Relaxed surfaces of ReIrRh2 (P4mm)

Miller indices refer to the conventional cell with roughly a = 2.7 Å, c = 7.7 Å. A slab's termination, or an adsorbate's site, needn't be the most stable one. Unless it was free, the lattice is the bulk crystal's, which may come from another functional.

A (001) slab (1 Ir, 1 Re and 2 Rh atoms), relaxed in RPBE with the first 2 atoms held:
4
Lattice="2.7363 0 0 0 2.7363 0 0 0 20.3032" pbc="T T F"
Rh 1.368 1.368 6.109
Re 0 0 7.908
Ir 1.368 1.368 9.845
Rh 0 0 11.769

A (001) slab with N added as an adsorbate (4 Ir, 1 N, 4 Re and 8 Rh atoms), relaxed in RPBE with the first 8 atoms held:
17
Lattice="5.4726 0 0 0 5.4726 0 0 0 20.3032" pbc="T T F"
Rh 1.368 1.368 6.109
Rh 4.104 1.368 6.109
Rh 1.368 4.104 6.109
Rh 4.104 4.104 6.109
Re 0 0 7.908
Re 2.736 0 7.908
Re 0 2.736 7.908
Re 2.736 2.736 7.908
Ir 1.368 1.368 9.821
Ir 4.104 1.368 9.751
Ir 4.104 4.104 9.821
Ir 1.368 4.104 9.869
Rh 2.744 0.008 11.831
Rh 5.465 0.008 11.831
Rh 2.744 2.729 11.831
Rh 5.465 2.729 11.831
N 4.104 1.368 12.503

A (001) slab with N added as an adsorbate (4 Ir, 1 N, 4 Re and 8 Rh atoms), relaxed in RPBE with the first 8 atoms held:
17
Lattice="5.4726 0 0 0 5.4726 0 0 0 20.3032" pbc="T T F"
Rh 0 0 6.05
Rh 2.736 0 6.05
Rh 0 2.736 6.05
Rh 2.736 2.736 6.05
Ir 1.368 1.368 7.985
Ir 4.104 1.368 7.985
Ir 1.368 4.104 7.985
Ir 4.104 4.104 7.985
Re 0 0 9.887
Re 2.736 0 9.9
Re 0 2.736 9.879
Re 2.736 2.736 9.887
Rh 1.316 1.421 11.773
Rh 4.157 1.421 11.773
Rh 1.316 4.052 11.773
Rh 4.157 4.052 11.773
N 2.736 0 11.969

A (001) slab with O added as an adsorbate (4 Ir, 1 O, 4 Re and 8 Rh atoms), relaxed in RPBE with the first 8 atoms held:
17
Lattice="5.4726 0 0 0 5.4726 0 0 0 20.3032" pbc="T T F"
Rh 1.368 1.368 6.109
Rh 4.104 1.368 6.109
Rh 1.368 4.104 6.109
Rh 4.104 4.104 6.109
Re 0 0 7.908
Re 2.736 0 7.908
Re 0 2.736 7.908
Re 2.736 2.736 7.908
Ir 1.368 1.368 9.759
Ir 4.104 1.368 9.827
Ir 1.368 4.104 9.827
Ir 4.104 4.104 9.894
Rh 0.012 0.012 11.806
Rh 2.725 0.012 11.806
Rh 0.012 2.725 11.806
Rh 2.725 2.725 11.806
O 1.368 1.368 12.786

A (001) slab with O added as an adsorbate (4 Ir, 1 O, 4 Re and 8 Rh atoms), relaxed in RPBE with the first 8 atoms held:
17
Lattice="5.4726 0 0 0 5.4726 0 0 0 20.3032" pbc="T T F"
Rh 0 0 6.05
Rh 2.736 0 6.05
Rh 0 2.736 6.05
Rh 2.736 2.736 6.05
Ir 1.368 1.368 7.985
Ir 4.104 1.368 7.985
Ir 1.368 4.104 7.985
Ir 4.104 4.104 7.985
Re 2.758 0.028 9.841
Re 2.716 2.719 9.945
Re 5.459 5.446 9.945
Re 0.005 2.741 9.983
Rh 1.407 1.323 11.744
Rh 4.065 1.327 11.745
Rh 1.413 4.148 11.745
Rh 4.057 4.145 11.745
O 2.725 5.45 12.935
